Relaxed point defects in Li2N3C2B5 (C2221)

Each is one defect in a periodic cell, named by the atoms that it adds and removes. Nearby atoms may have rearranged, and its site needn't be the most stable one. Unless it was free, the lattice is the bulk crystal's, which may come from another functional.

One N vacancy (B50C20Li20N29, net moment 1 μB), relaxed in r2SCAN:
119
Lattice="-6.4688 -2.2407 -7.4824 6.4688 -2.2407 -7.4824 0 -4.4814 22.4472" pbc="T T T"
Li 0.126 -4.356 -11.227
B -1.293 -3.648 -9.364
B 1.292 -3.648 -9.311
N -2.594 -2.931 -9.336
N 0 -2.933 -9.332
N 2.593 -2.93 -9.345
Li -0.123 -4.487 -7.484
C 1.308 -3.813 -5.712
N 0 -6.055 -5.611
B -1.289 -5.331 -5.591
B 1.29 -5.331 -5.626
N -3.886 -3.765 -5.621
N 3.887 -3.765 -5.602
B -5.193 -3.02 -5.645
B -2.602 -3.035 -5.576
B 0 -3.036 -5.604
B 2.603 -3.035 -5.639
B 5.194 -3.02 -5.579
C -1.308 -3.813 -5.497
Li -2.609 -4.48 -3.729
Li 0.125 -4.483 -3.729
Li 3.847 -2.226 -3.722
C -1.308 -5.163 -1.973
C 5.161 -2.92 -1.991
C -1.309 -0.681 -1.984
B -0.001 -5.938 -1.86
B 3.863 -3.69 -1.92
B -1.292 -3.648 -1.883
N -2.594 -2.93 -1.854
N -0.001 -2.931 -1.854
N 2.593 -2.931 -1.869
B -0.002 -1.454 -1.855
B -2.606 -1.449 -1.907
B -3.864 -3.691 -1.821
B 1.29 -3.647 -1.838
B 2.604 -1.45 -1.816
C 1.307 -5.163 -1.749
C -5.161 -2.922 -1.75
C 1.307 -0.68 -1.749
Li -0.126 -4.468 -0.003
Li 2.617 -4.47 -0.01
Li -3.859 -2.238 0.003
C 1.306 -3.784 1.749
B -3.87 -5.301 1.849
B 1.291 -5.304 1.837
B 2.605 -3.021 1.817
B 0.001 -7.501 1.874
N -2.59 -6.033 1.884
N 0.001 -6.022 1.868
N 2.591 -6.033 1.851
B -1.29 -5.304 1.897
B 3.872 -5.301 1.883
N -3.878 -3.807 1.882
N 3.879 -3.807 1.856
B -2.603 -3.021 1.92
B 0 -2.997 1.865
N 0 -1.511 1.869
C -1.305 -3.784 1.98
Li -2.616 -4.471 3.74
Li 0.128 -4.462 3.736
C -1.308 -5.162 5.459
N 0 -7.415 5.584
B -2.606 -5.93 5.551
B -0.001 -5.938 5.583
B 2.609 -5.931 5.629
N -3.876 -5.171 5.608
N 3.876 -5.172 5.617
B 3.861 -3.691 5.578
B -1.291 -3.648 5.566
B 1.293 -3.648 5.625
N -2.593 -2.931 5.607
N 0.001 -2.931 5.593
N 2.593 -2.929 5.602
B 0.001 -1.454 5.599
C 1.307 -5.165 5.704
B -3.863 -3.69 5.656
Li -0.124 -8.837 7.485
Li -3.848 -6.719 7.48
Li 2.545 -4.592 7.525
Li -0.143 -4.493 7.457
C 1.291 -8.198 9.221
C -5.168 -6.043 9.241
B -1.311 -5.378 9.244
B 2.632 -7.515 9.298
N -2.614 -6.045 9.333
B -3.879 -5.269 9.298
C 1.288 -3.862 9.299
B 0.001 -3.05 9.349
B -2.631 -7.514 9.409
B 0.001 -7.325 9.352
N 2.615 -6.045 9.369
B 3.88 -5.269 9.408
C -1.286 -3.862 9.396
C -1.289 -8.197 9.485
C 5.169 -6.043 9.472
B 1.313 -5.378 9.453
Li 3.845 -6.727 11.233
Li -2.541 -4.584 11.165
Li 0.143 -4.493 11.238
B -2.605 -5.931 13.046
C -1.305 -5.165 12.978
B -5.175 -5.888 13.102
B 0.002 -5.938 13.11
B 5.176 -5.888 13.055
N -3.874 -5.172 13.066
N 3.875 -5.17 13.091
B -1.294 -3.648 13.068
B 1.291 -3.648 13.131
N -0.001 -2.933 13.103
B 2.605 -5.93 13.153
C 1.308 -5.162 13.241
Li -3.847 -6.713 14.949
Li -0.122 -4.469 14.963
N -2.582 -6.039 16.82
N 0.001 -6.039 16.843
B 1.285 -5.319 16.819
N 2.583 -6.039 16.86
B -1.284 -5.319 16.86
Li 0.117 -4.483 18.714
